Tetragonal SrNi2B2N from first principles

SrNi2B2N was modelled from SrRh2B2N (I4/mmm; itself a constructed crystal) by replacing Rh by Ni.

Method
Structure relaxed by r2SCAN in our DFT code. Relaxed separately: the hybrid HSE06 (our DFT code).

Computing times, on virtual CPUs of a shared AMD EPYC server
Method | k-points | One run
r2SCAN (our DFT code) | 11×11×11 | 36 s on 1 CPU
TM (VASP) | 11×11×11 | not given
MS2 (VASP) | 11×11×11 | not given
HSE06 (our DFT code) | 9×9×9 | 33 s on 6 CPUs
PBEsol+DMFT (w2dynamics) | 14×14×14 | not given
One run is the wall time to compute the 6-atom cell from scratch, at fixed geometry with those k-points, plus any analysis of its bands, orbitals and charges, which differs between methods. DMFT's k-points and times are for primitive cells, which can have fewer atoms, and one run covers its bands and all the iterations of its loop.

The properties listed below are for a state with no moment on Ni. The plasma energy is the unscreened one, from the bands' slopes on the Fermi surface, which was sampled on a fine grid of its own, and not on the k-mesh. It is not the plasmon's energy, which is shifted by transitions between bands. Among metals that have been measured, Drude fits to optical data mostly come within 10% of such values for simple and noble metals. They are up to about 40% lower for transition metals and their compounds, and lower still for strongly correlated ones. The mean over directions is a root mean square. The resistivity is only the part that phonons cause in a perfect, ordered crystal, by the Boltzmann equation with harmonic phonons and no thermal expansion. In tests, half of 74 compounds measured 1.1 to 2 times r2SCAN's value, or 1.2 to 2.1 times PBEsol's, in part from their defects. A quarter measured more, carbides often several times as much, and a few about a third less than was computed. The mean over directions is the inverse of the mean conductivity, and is near a polycrystal's value. HSE06 tends to make a metal's bands too wide and its moments too large, so a GGA is often nearer to measurement.

Structure
data_SrNi2B2N
_symmetry_space_group_name_H-M 'I4/mmm'
_symmetry_Int_Tables_number 139
_cell_length_a 3.621
_cell_length_b 3.621
_cell_length_c 10.266
_cell_angle_alpha 90
_cell_angle_beta 90
_cell_angle_gamma 90
loop_
_atom_site_label
_atom_site_fract_x
_atom_site_fract_y
_atom_site_fract_z
B1 0 0 0.3609
N1 0 0 0.5
Sr1 0 0 0
Ni1 0 0.5 0.25

Properties
Method | Formation energy (eV/atom) | Volume per atom (Å³) | Resistivity from phonons at 300 K (mean over directions), in μΩ cm | Drude plasma energy (mean over directions), in eV
r2SCAN | −0.621 | 11.22 | 42.7 | 4.47
HSE06 | −0.514 | 11.18 | n/a | n/a

It has no band gap in r2SCAN. It has none in HSE06 either. Dynamical mean-field theory (PBEsol+DMFT in w2dynamics; U = 8.9 eV and J = 0.93 eV on Ni d; a static U of 6 eV on N p) describes the paramagnet at 600 K. Such results depend on U and J, and some true Mott insulators stay metals. The paramagnet is a Fermi liquid. It has a mass enhancement of 1.2 and no large unscreened d moment.

Stability
At 0 K, r2SCAN finds no imaginary vibration in a supercell of 384 atoms.